Relaxed surfaces of ScF3 (Pnma)

Miller indices refer to the conventional cell with roughly a = 5.7 Å, b = 6.4 Å, c = 4.5 Å. A slab's termination, or an adsorbate's site, needn't be the most stable one. Unless it was free, the lattice is the bulk crystal's, which may come from another functional.

A (101) slab (36 F and 12 Sc atoms), relaxed in r2SCAN:
48
Lattice="6.6113 0 0 0 7.2234 0 0 0 26.3818" pbc="T T F"
F 4.958 1.686 7.81
F 4.958 5.188 8.399
F 0.3 6.82 8.529
F 3.005 6.82 8.529
Sc 4.958 3.316 9.099
Sc 4.958 7.183 9.133
F 0.468 4.162 9.471
F 2.838 4.162 9.471
F 3.587 1.892 9.75
F 6.33 1.892 9.75
Sc 1.653 6.068 9.866
Sc 1.653 2.657 10.368
F 1.653 0.676 10.741
F 3.79 6.461 10.804
F 6.127 6.461 10.804
F 4.958 3.872 11.01
F 1.653 5.154 11.699
F 4.958 1.246 12.146
F 0.454 2.651 12.073
F 2.852 2.651 12.073
Sc 4.958 6.539 12.605
Sc 4.958 3.135 12.85
F 3.752 4.875 13.167
F 6.165 4.875 13.167
F 0.446 7.2 13.215
F 2.86 7.2 13.215
Sc 1.653 1.717 13.532
Sc 1.653 5.536 13.776
F 1.653 3.606 14.236
F 3.759 2.201 14.309
F 6.158 2.201 14.309
F 4.958 6.921 14.683
F 1.653 0.98 15.372
F 4.958 4.176 15.641
F 0.484 5.614 15.578
F 2.822 5.614 15.578
Sc 4.958 2.196 16.014
Sc 4.958 6.007 16.516
F 0.281 2.96 16.632
F 3.024 2.96 16.632
F 3.773 0.69 16.911
F 6.144 0.69 16.911
Sc 1.653 4.892 17.249
Sc 1.653 1.537 17.283
F 3.606 5.255 17.853
F 6.311 5.255 17.853
F 1.653 6.887 17.983
F 1.653 3.166 18.571

A (211) slab (60 F and 20 Sc atoms), relaxed in r2SCAN with the first 32 atoms held:
80
Lattice="8.0941 0 0 2.7059 9.4108 0 0 0 26.0822" pbc="T T F"
Sc 6.655 0.32 10.919
F 6.668 4.779 10.931
F 0.822 0.586 11.3
F 4.981 2.813 11.514
F 2.621 4.2 11.733
F 8.637 5.907 11.745
Sc 2.804 6.352 11.878
F 6.334 7.227 11.917
F 9.878 8.096 11.931
Sc 5.314 8.971 11.97
F 4.869 0.006 12.103
F 2.791 1.713 12.115
F 8.525 3.1 12.335
F 4.59 5.327 12.548
F 6.838 1.133 12.918
Sc 6.851 5.593 12.929
Sc 3.961 3.411 13.153
F 3.974 7.871 13.164
F 6.222 3.677 13.534
F 2.287 5.905 13.747
F 8.021 7.291 13.967
F 5.943 8.999 13.979
Sc 5.498 0.033 14.112
F 0.934 0.908 14.151
F 4.478 1.777 14.165
Sc 8.008 2.652 14.204
F 2.175 3.098 14.337
F 8.191 4.805 14.349
F 5.831 6.191 14.568
F 9.99 8.419 14.782
F 4.144 4.225 15.151
Sc 4.157 8.685 15.163
F 2.157 3.365 6.362
F 3.717 0.596 7.182
F 2.681 6.68 7.185
Sc 2.963 2.394 7.665
F 4.883 3.031 7.772
F 7.876 6.95 7.964
F 5.311 7.722 8.102
F 6.829 4.632 8.569
Sc 7.019 8.666 8.551
Sc 3.495 7.192 8.736
F 1.452 1.633 8.77
F 5.387 0.821 9.348
F 10.386 8.788 9.31
F 4.403 5.311 9.378
F 3.333 2.885 9.648
Sc 5.45 3.584 9.63
F 9.091 4.067 9.57
Sc 8.096 5.771 9.667
F 2.058 6.258 9.891
F 5.805 9.322 10.046
F 7.981 7.829 10.137
F 7.229 2.209 10.239
Sc 1.45 2.477 10.68
F 4.124 7.478 10.77
F 6.688 1.526 15.312
Sc 9.362 6.528 15.402
F 3.583 6.795 15.843
F 2.831 1.175 15.945
F 7.713 9.093 16.036
F 8.754 2.747 16.191
Sc 2.716 3.234 16.416
F 7.479 6.119 16.434
F 1.721 4.938 16.512
Sc 5.362 5.421 16.452
F 6.409 3.694 16.704
F 5.425 8.183 16.734
F 0.426 0.216 16.772
Sc 7.317 1.813 17.346
F 9.36 7.372 17.312
Sc 3.793 0.338 17.531
F 3.982 4.373 17.513
F 5.501 1.283 17.98
F 2.936 2.054 18.119
F 5.929 5.973 18.311
Sc 7.849 6.611 18.417
F 8.131 2.325 18.897
F 7.095 8.409 18.901
F 8.655 5.64 19.721
